Relaxed surfaces of PbSe2Si2 (P-3m1)

Miller indices refer to the conventional cell with roughly a = 4.0 Å, c = 9.2 Å. A slab's termination, or an adsorbate's site, needn't be the most stable one. Unless it was free, the lattice is the bulk crystal's, which may come from another functional.

A (0001) slab (4 Pb, 8 Se and 8 Si atoms), relaxed in r2SCAN+rVV10 with the first 10 atoms held:
20
Lattice="4.0783 0 0 0 7.0638 0 0 0 32.2682" pbc="T T F"
Si 2.039 1.177 12.007
Si 0 4.709 12.007
Se 2.039 1.177 14.301
Se 0 4.709 14.301
Pb 0 0 16.134
Pb 2.039 3.532 16.134
Se 0 2.355 17.967
Se 2.039 5.886 17.967
Si 0 2.355 20.261
Si 2.039 5.886 20.261
Pb 0 0.143 7.793
Se 0 2.533 9.031
Se 2.039 5.697 9.039
Si 0 2.34 11.298
Si 2.039 5.897 11.357
Si 0 4.698 20.911
Si 2.039 1.191 20.97
Se 2.039 0.999 23.237
Se 0 4.899 23.229
Pb 2.039 3.389 24.475

A (0001) slab (2 Pb, 4 Se and 4 Si atoms), relaxed in r2SCAN+rVV10 with the first 4 atoms held:
10
Lattice="4.0783 0 0 -2.0391 3.5319 0 0 0 30.4348" pbc="T T F"
Si 2.039 1.177 12.007
Se 2.039 1.177 14.301
Pb 0 0 16.134
Se 0 2.355 17.967
Pb 0 0 7.212
Se 0 2.355 8.986
Si 0 2.355 11.35
Si 0 2.355 20.274
Si 2.039 1.177 21.029
Se 2.039 1.177 23.216
